Relaxed structures: amorphous Al57Mg33Si10 oxide

A learned potential made each cell by melting and quenching, and DFT then relaxed it at 0 K.

A cell of the glass, with its volume free (Al24Mg14O58Si4), relaxed in r2SCAN+rVV10:
100
Lattice="10.374 0 0 0 10.374 0 0 0 10.374" pbc="T T T"
O 0.724 7.214 0.094
O 6.88 9.336 0.122
O 8.889 2.002 0.21
Mg 0.533 5.355 0.64
O 4.253 0.034 0.839
Al 6.018 0.231 0.91
O 9.053 5.08 0.858
O 3.541 3.168 1.006
O 3.524 7.863 0.996
O 6.841 3.762 1.117
Al 7.136 7.95 1.212
O 0.782 2.641 1.446
Al 3.573 6.177 1.474
Mg 0.172 8.349 1.634
O 1.737 9.605 1.648
Al 5.178 3.499 1.727
Si 3.336 9.349 1.671
Al 9.559 2.071 1.835
O 2.102 5.151 1.752
Si 8.026 4.539 1.98
O 4.958 5.225 1.96
O 8.603 8.407 2.185
Al 2.184 3.237 2.3
O 6.721 0.343 2.501
O 9.766 0.481 2.515
O 5.999 7.838 2.553
O 8.65 3.256 2.801
O 7.386 5.601 2.978
Mg 1.294 0.459 3.071
O 0.566 6.971 3.064
O 3.8 9.475 3.24
Al 8.274 10.172 3.215
O 2.755 1.794 3.252
O 5.419 2.851 3.344
Al 5.475 6.302 3.278
O 3.533 6.601 3.354
Al 1.89 5.837 3.503
O 1.662 4.12 3.879
Mg 5.674 9.512 3.853
Mg 7.8 7.253 3.987
Mg 7.318 2.594 4.205
Al 4.202 1.963 4.273
O 7.526 9.108 4.467
Mg 3.087 8.237 4.551
O 1.086 9.271 4.593
O 8.353 1.004 4.666
Al 0.34 7.622 4.683
O 5.998 6.575 4.901
O 5.313 0.863 5.178
O 1.798 6.729 5.216
O 0.622 1.756 5.297
Al 1.724 3.146 5.338
O 9.254 7.102 5.44
O 3.404 2.789 5.595
O 8.283 3.301 5.838
Al 0.824 0.076 5.892
O 4.357 8.49 5.988
Al 7.978 9.767 6.044
Al 9.196 1.773 6.18
Al 5.435 7.015 6.513
O 9.616 10.25 6.521
O 1.489 4.391 6.65
Si 5.808 1.292 6.717
O 5.918 2.93 6.787
Al 2.251 6.035 6.765
O 3.994 5.791 6.904
O 7.335 8.304 6.874
O 7.296 0.739 7.019
Mg 4.209 3.828 6.978
Al 8.396 6.785 6.988
O 2.115 10.318 7.002
Al 7.432 4.061 7.172
O 6.776 5.804 7.287
O 9.195 5.164 7.621
Al 4.241 9.211 7.601
O 4.825 0.525 7.793
O 10.017 2.436 7.763
Al 0.197 4.096 7.829
O 1.477 7.011 7.976
O 5.185 7.805 8.253
O 8.89 7.413 8.639
Si 1.834 10.217 8.615
O 3.909 3.281 8.746
Mg 7.05 8.376 8.846
O 7.363 3.868 8.919
Al 0.17 7.81 8.909
O 3.075 9.197 8.943
O 0.435 9.528 8.998
Mg 5.376 6.046 9.157
O 2.045 1.229 9.392
O 1.116 4.156 9.448
Mg 8.249 5.604 9.488
Mg 4.063 1.483 9.591
Mg 2.663 7.434 9.623
Mg 0.316 2.106 9.689
Al 2.914 4.064 9.867
O 3.59 5.718 10.027
Al 7.35 2.673 10.133
O 6.856 6.727 10.294
O 5.931 1.711 10.358

A cell of the glass, with its volume free (Al24Mg14O58Si4), relaxed in r2SCAN+rVV10:
100
Lattice="10.4195 0 0 0 10.4195 0 0 0 10.4195" pbc="T T T"
Mg 5.26 8.473 0.094
O 6.663 4.943 0.167
Mg 0.377 5.499 0.588
O 2.04 0.251 1.016
O 0.972 3.557 1.056
Al 2.73 3.712 1.206
Al 3.126 6.531 1.206
Mg 0.07 0.208 1.252
Al 7.122 2.313 1.39
O 8.723 3.038 1.469
O 9.064 6.383 1.494
Al 7.578 9.737 1.472
O 3.732 8.135 1.623
O 4.052 4.995 1.724
O 6.587 8.251 1.721
O 9.251 9.272 1.815
O 1.557 6.432 2.066
O 7.164 0.787 2.296
Al 10.267 3.028 2.321
Mg 8.109 4.817 2.333
Al 2.263 1.105 2.538
Al 9.3 7.717 2.559
O 2.947 2.718 2.7
O 6.33 3.258 2.756
O 0.48 1.412 2.895
O 6.419 5.886 3.005
Al 5.201 4.598 3.115
Si 6.494 7.499 3.168
Al 3.704 8.729 3.245
O 9.854 4.336 3.385
O 3.041 10.349 3.627
Al 1.405 6.812 3.728
O 7.961 7.784 3.818
Mg 7.074 1.707 4.004
O 10.351 7.72 3.962
O 5.243 8.127 3.964
O 2.747 7.73 4.3
Mg 2.827 3.459 4.637
O 4.265 4.834 4.602
O 1.402 5.546 4.882
Mg 10.292 1.21 4.999
O 8.576 2.188 5.128
Al 10.344 4.519 5.087
Mg 4.224 6.874 5.247
Al 9.125 8.234 5.249
O 9.111 10.001 5.247
O 0.978 3.017 5.338
Al 3.03 0.217 5.416
O 3.947 1.762 5.376
O 6.323 0.594 5.532
O 8.715 4.87 5.769
O 6.119 3.148 5.922
O 1.471 0.511 6.107
Si 5.347 1.715 6.214
Al 7.905 3.377 6.192
O 3.923 9.449 6.248
O 5.762 6.399 6.327
Al 7.711 10.183 6.3
O 7.575 8.354 6.368
O 10.14 7.695 6.644
Mg 4.885 4.648 6.662
Mg 1.4 6.506 6.652
Al 1.32 3.418 7.074
O 0.48 4.896 7.087
O 3.067 3.554 7.268
O 3.29 6.876 7.297
Si 6.678 7.309 7.302
Al 4.053 8.523 7.65
Al 1.223 0.76 7.846
O 5.107 1.566 7.806
Mg 9.131 5.193 7.765
O 7.85 0.322 7.908
O 8.061 3.429 7.949
O 0.456 2.305 8.075
O 7.568 6.338 8.218
Si 10.351 8.213 8.198
O 5.706 8.303 8.211
O 0.241 9.812 8.291
Al 3.84 2.629 8.61
O 5.271 4.174 8.554
O 1.068 7.186 8.626
O 2.71 1.091 8.785
Al 2.759 6.87 9.077
Mg 6.222 0.617 9.212
Al 6.906 3.776 9.203
O 9.124 8.223 9.247
O 3.098 8.734 9.151
Al 8.797 10.082 9.255
Mg 9.735 2.857 9.652
O 9.475 4.879 9.685
O 6.696 2.297 10.139
Mg 8.202 6.382 10.096
O 4.391 6.617 10.063
Al 3.116 10.319 10.062
O 9.575 0.937 10.197
Al 4.883 4.898 10.222
O 7.319 9.765 10.211
O 3.762 3.321 10.265
O 2.236 5.652 10.275
O 4.784 10.39 10.389

A cell of the glass, with its volume free (Al24Mg14O58Si4), relaxed in r2SCAN+rVV10:
100
Lattice="10.4384 0 0 0 10.4384 0 0 0 10.4384" pbc="T T T"
Mg 5.399 5.125 0.061
O 7.079 9.48 0.117
Mg 3.715 8.018 0.328
O 4.311 10.22 0.287
O 9.773 9.204 0.359
Al 8.507 10.425 0.423
O 10.006 5.138 0.764
O 2.09 9.256 0.776
Mg 4.589 1.792 0.884
O 0.356 2.13 1.074
Al 1.294 5.899 1.199
O 7.518 3.913 1.339
O 7.65 6.838 1.391
O 3.03 6.551 1.457
Al 0.57 8.697 1.506
Al 8.554 5.316 1.65
O 2.843 1.643 1.856
O 8.35 0.623 2.03
O 5.076 4.605 2.089
Al 2.43 10.408 2.144
Al 1.556 2.831 2.161
O 1.971 4.509 2.317
O 0.382 7.161 2.306
O 5.86 1.837 2.485
Al 6.37 3.503 2.649
Mg 10.048 1.127 2.696
Al 3.538 5.312 2.653
O 0.73 9.983 2.722
Al 6.922 0.54 3.014
O 6.07 9.495 2.993
Mg 6.82 7.625 3.08
O 8.902 5.497 3.378
O 0.663 2.414 3.626
O 3.11 9.711 3.551
O 4.768 7.541 3.706
Al 9.836 6.98 3.837
O 8.627 8.363 3.818
Al 4.68 9.269 4.041
O 7.302 3.409 4.202
O 3.794 5.276 4.448
O 6.471 6.06 4.567
Mg 1.488 9.126 4.594
O 7.725 0.38 4.693
Al 7.907 5.088 4.845
Si 4.893 6.42 4.868
O 0.738 7.28 4.935
Si 8.712 9.466 5.037
Al 0.486 2.707 5.301
O 10.201 9.982 5.273
Al 7.642 2.358 5.681
O 8.971 6.357 5.683
O 4.969 9.802 5.662
O 0.492 4.363 5.863
O 9.358 2.275 6.015
O 1.528 1.662 6.223
Al 0.394 6.075 6.235
O 4.473 6.9 6.339
O 8.071 8.808 6.419
O 2.343 9.365 6.432
O 7.705 4.193 6.511
Mg 6.616 10.184 6.628
Mg 3.403 5.195 6.734
O 6.633 1.65 6.881
Mg 0.569 0.053 6.955
O 5.137 4.123 6.99
Al 3.99 9.78 7.143
Mg 9.52 3.901 7.225
O 1.86 6.396 7.174
Al 8.342 7.111 7.271
Si 6.505 4.749 7.538
O 6.74 6.359 7.534
Al 1.936 8.06 7.598
Al 2.335 1.979 7.684
O 2.646 3.658 7.912
O 9.8 5.912 7.907
O 3.744 0.964 7.956
O 0.379 8.826 8.043
Mg 5.311 2.372 8.154
Mg 5.01 7.307 8.23
O 5.588 9.45 8.151
O 3.267 8.584 8.643
O 1.26 1.171 8.883
O 3.983 5.66 8.94
O 9.98 3.552 9.033
O 8.369 7.696 9.038
O 6.73 4.217 9.061
Si 3.103 4.371 9.328
Al 10.038 8.119 9.41
Al 0.09 5.238 9.482
Mg 2.666 10.312 9.618
Al 5.738 10.276 9.723
O 8.882 1.256 9.757
O 6.075 1.554 9.837
Al 0.007 2.056 9.82
Mg 7.618 2.786 10.078
O 4.102 3.376 10.122
O 1.731 4.714 10.097
O 0.728 6.984 10.084
O 5.537 7.216 10.189
Al 7.185 7.722 10.382

A cell of the glass, with its volume free (Al24Mg14O60Si5), relaxed in r2SCAN+rVV10:
103
Lattice="10.3974 0 0 0 10.3974 0 0 0 10.3974" pbc="T T T"
O 8.968 5.375 0.042
O 3.436 3.307 0.58
O 5.693 5.314 0.646
O 3.016 7.052 0.594
O 2.541 0.745 0.693
Al 9.901 8.748 0.775
O 6.838 9.281 0.767
Mg 9.929 1.44 0.896
Mg 6.911 0.953 0.981
O 5.783 2.581 1.069
Al 10.36 5.827 1.194
O 4.373 9.393 1.345
O 8.9 3.122 1.46
O 1.425 4.821 1.486
O 9.344 10.144 1.612
O 10.322 7.486 1.892
Al 4.366 2.86 2.056
Al 3.399 8.052 2.095
Si 5.636 5.567 2.242
O 5.286 7.178 2.172
Al 5.962 8.888 2.296
Al 2.243 0.717 2.42
O 0.768 1.689 2.575
Mg 0.503 3.59 2.659
O 6.499 0.277 2.798
O 4.431 4.52 2.78
O 9.722 5.203 2.796
O 2.084 9.359 2.793
Al 8.376 4.091 2.911
O 6.963 5.041 2.935
O 3.806 1.468 3.012
Mg 2.64 5.266 2.988
Mg 8.308 9.976 3.229
O 3.124 7.03 3.546
O 7.447 8.197 3.455
Mg 9.895 6.909 3.75
Al 5.112 0.51 3.895
O 4.794 9.144 3.951
O 1.666 3.934 4.197
O 8.826 3.071 4.263
Al 1.547 9.237 4.463
Mg 10.285 1.69 4.583
O 5.693 6.573 4.819
Si 7.146 7.319 4.816
O 8.817 0.412 4.873
O 1.648 0.553 4.88
Al 4.147 7.737 4.892
O 8.471 6.362 5.012
O 0.867 6.221 5.145
O 5.715 1.438 5.181
Mg 7.56 1.873 5.205
O 0.046 8.558 5.193
Si 1.541 4.78 5.557
O 2.572 8.446 5.622
O 7.195 8.363 6.109
O 2.979 5.018 6.241
Mg 8.922 9.42 6.199
Si 1.909 1.114 6.401
Al 9.162 5.403 6.37
Al 0.882 7.452 6.431
Mg 4.974 5.561 6.475
O 3.149 2.068 6.588
O 0.294 4.356 6.583
O 0.51 1.898 6.653
O 4.514 7.472 6.755
O 7.641 4.765 6.905
Mg 4.94 1.362 6.981
O 4.652 9.863 7.018
O 5.377 3.616 7.082
O 7.42 2.031 7.277
O 9.746 6.75 7.407
Al 5.895 8.641 7.365
Al 3.235 8.808 7.365
O 1.896 10.253 7.477
Mg 3.464 3.733 7.629
Si 6.901 3.562 7.654
O 1.853 7.639 7.861
O 9.482 10.28 7.891
Al 0.414 3.051 8.031
Al 8.089 0.833 8.437
O 6.968 9.871 8.401
O 9.334 3.559 8.673
Al 0.609 10.356 8.728
O 1.945 3.515 8.823
O 6.167 7.537 8.817
O 4.176 4.957 9.072
O 4.06 1.322 9.193
Al 9.569 6.504 9.172
O 3.462 8.849 9.219
O 6.784 3.71 9.284
O 0.726 1.545 9.493
Al 1.976 7.791 9.663
Al 7.244 8.615 9.654
Al 2.537 2.105 9.899
O 0.79 6.397 9.897
Mg 4.799 6.701 9.91
O 8.881 8.012 9.854
O 8.231 1.529 10.025
O 0.832 9.152 10.017
Al 8.43 3.604 10.159
Al 5.189 3.848 10.189
Mg 2.407 4.978 10.195
Al 3.841 10.233 10.248

A cell of the glass, with its volume free (Al24Mg14O58Si4), relaxed in r2SCAN+rVV10:
100
Lattice="10.4703 0 0 0 10.4703 0 0 0 10.4703" pbc="T T T"
O 4.856 8.479 0.052
O 1.146 1.588 0.171
Mg 2.955 4.792 0.249
Mg 5.658 4.857 0.155
Al 8.147 5.485 0.331
O 9.906 9.147 0.446
O 8.438 1.008 0.482
O 2.013 7.004 0.506
O 3.644 1.111 0.628
O 9.659 6.377 0.6
Al 0.242 3.055 0.678
O 7.427 3.903 0.748
O 1.246 4.423 1.009
O 6.876 6.467 0.985
Si 2.162 0.946 1.312
Si 8.877 10.063 1.284
Al 0.767 6.051 1.372
Mg 3.321 8.327 1.368
O 7.409 9.258 1.361
Al 8.05 2.452 1.539
O 4.335 5.16 1.509
Mg 5.336 1.104 1.742
O 1.992 9.859 1.66
O 9.665 2.815 2.053
Al 6.667 7.797 2.095
O 1.845 1.904 2.62
O 7.017 1.627 2.67
O 9.593 10.361 2.7
O 5.082 8.145 2.765
O 4.588 2.642 2.929
Al 4.502 4.381 3.01
O 0.863 6.354 3.047
O 4.443 0.083 3.32
Mg 0.877 9.26 3.288
Mg 10.331 1.567 3.59
O 2.766 8.282 3.597
O 7.513 7.367 3.673
Si 4.217 9.009 3.841
Al 2.199 3.004 4.012
O 3.025 4.553 3.954
O 5.725 5.038 4.123
Al 7.369 1.226 4.342
Al 4.56 1.558 4.291
Al 10.255 6.277 4.378
Mg 2.453 6.376 4.433
O 8.907 5.109 4.456
Al 7.275 5.817 4.504
O 9.972 8.009 4.583
O 0.89 0.198 4.705
O 0.624 3.238 4.659
O 7.376 10.009 4.685
O 8.733 2.143 4.83
Al 8.328 8.587 4.78
O 3.139 1.972 5.195
O 5.944 1.621 5.339
Al 9.529 3.595 5.296
O 4.576 9.099 5.428
Al 5.119 5.385 5.847
O 0.85 6.052 5.782
O 3.788 6.527 5.927
O 6.772 5.926 6.175
Si 1.05 10.169 6.214
O 2.021 8.835 6.277
Mg 6.23 9.549 6.411
O 7.968 8.359 6.512
Mg 0.323 7.733 6.65
Al 3.68 8.134 6.707
O 10.139 9.559 6.81
Al 2.916 1.889 6.941
O 4.829 4.047 6.902
O 9.639 4.025 6.988
Mg 5.899 2.404 7.114
Mg 1.024 4.7 7.249
O 1.539 0.842 7.285
O 2.365 3.375 7.553
O 5.412 8.132 7.675
Mg 7.226 6.963 7.763
Al 8.606 9.641 7.754
O 4.303 1.388 7.914
O 6.946 10.468 8.007
Al 3.731 4.44 8.26
O 7.356 2.781 8.357
O 3.03 7.959 8.428
Al 8.687 3.923 8.457
O 9.221 0.631 8.573
O 0.22 7.376 8.629
Mg 0.375 1.551 8.796
O 2.219 5.38 8.811
O 8.057 5.49 9.019
O 4.795 5.801 9.101
Al 4.599 7.525 9.11
O 8.099 8.363 9.069
Al 7.66 1.246 9.186
Al 1.817 7.019 9.212
Al 4.463 1.714 9.645
O 9.915 3.282 9.576
O 4.195 3.458 9.737
Al 9.54 7.803 9.905
Mg 6.437 9.44 9.88
O 6.032 1.067 10.208

A cell of the glass, with its volume free (Al24Mg14O58Si4), relaxed in r2SCAN+rVV10:
100
Lattice="10.3419 0 0 0 10.3419 0 0 0 10.3419" pbc="T T T"
O 3.72 6.952 0.166
O 6.61 7.234 0.196
Mg 2.487 2.846 0.256
O 8.432 2.959 0.271
Mg 10.023 1.363 0.363
Mg 0.886 9.052 0.499
O 4.109 3.924 0.564
O 0.602 3.03 0.722
Al 3.919 0.29 0.92
O 1.388 5.632 1.51
O 2.781 9.368 1.456
O 6.479 4.475 1.565
Al 7.855 3.389 1.839
O 0.041 0.121 1.859
O 2.858 1.623 1.858
Si 4.861 4.445 1.919
O 10.15 7.876 1.879
O 5.291 0.443 1.996
Al 0.46 4.148 2.025
Mg 6.539 6.505 1.982
Mg 3.768 7.707 2.048
O 7.685 9.523 1.973
O 9.126 4.487 2.513
O 4.653 5.965 2.454
Al 9.344 9.253 2.587
Al 0.826 6.802 2.719
Mg 1.766 0.19 2.842
Si 6.253 9.78 2.76
O 5.66 8.233 2.89
O 7.672 2.142 2.995
O 4.496 3.541 3.223
O 1.502 3.554 3.275
Al 3.059 2.57 3.365
O 2.272 7.574 3.391
O 7.303 6.297 3.712
Al 8.721 5.313 4.132
O 0.231 5.859 4.115
O 9.56 9 4.306
O 6.295 10.289 4.314
O 3.415 0.909 4.409
Al 5.955 7.222 4.526
O 0.847 0.886 4.737
Al 7.584 2.293 4.705
Al 1.522 4.471 4.807
Si 2.81 7.211 4.896
Al 5.048 0.97 5.055
O 8.557 3.73 5.102
O 2.868 5.602 5.068
O 4.308 7.815 5.073
O 2.787 3.102 5.217
O 5.903 2.467 5.298
Al 9.805 0.041 5.371
Mg 4.663 4.042 5.447
O 8.239 0.862 5.64
Al 2.179 1.509 5.66
O 6.971 8.199 5.697
Mg 10.125 7.628 5.819
O 8.722 6.035 5.905
O 5.833 5.869 6.01
O 1.876 8.003 5.953
Al 6.99 9.906 6.182
O 0.703 4.233 6.347
O 5.206 0.048 6.584
Al 9.322 4.436 6.56
Al 7.282 6.779 6.707
Mg 4.227 8.684 6.852
O 9.975 9.495 6.873
O 2.226 1.307 7.354
O 4.181 4.149 7.418
Mg 2.277 4.637 7.505
Al 4.824 5.836 7.614
O 0.255 6.866 7.566
O 3.097 6.45 7.775
Al 1.817 7.655 7.852
O 5.346 7.564 7.995
O 7.34 9.851 7.955
O 8.802 3.845 8.094
O 8.044 7.038 8.226
O 2.803 9.21 8.164
Al 9.084 9.979 8.285
Mg 5.608 0.442 8.56
Si 2.377 0.383 8.662
O 6.061 5.197 8.838
O 9.136 1.225 8.932
O 6.309 2.167 8.852
Al 7.977 2.522 8.97
Mg 5.06 3.564 9.114
Al 9.735 7.18 9.084
O 1.762 4.558 9.374
Al 7.435 6.002 9.512
O 3.579 1.122 9.596
O 1.134 0.31 9.657
Mg 10.071 4.172 9.653
O 1.213 7.444 9.683
Al 5.042 7.77 9.715
O 9.283 8.86 9.671
O 9.107 5.822 10.101
O 5.285 9.494 10.073
Al 2.206 6.05 10.246
Mg 7.372 9.065 10.301
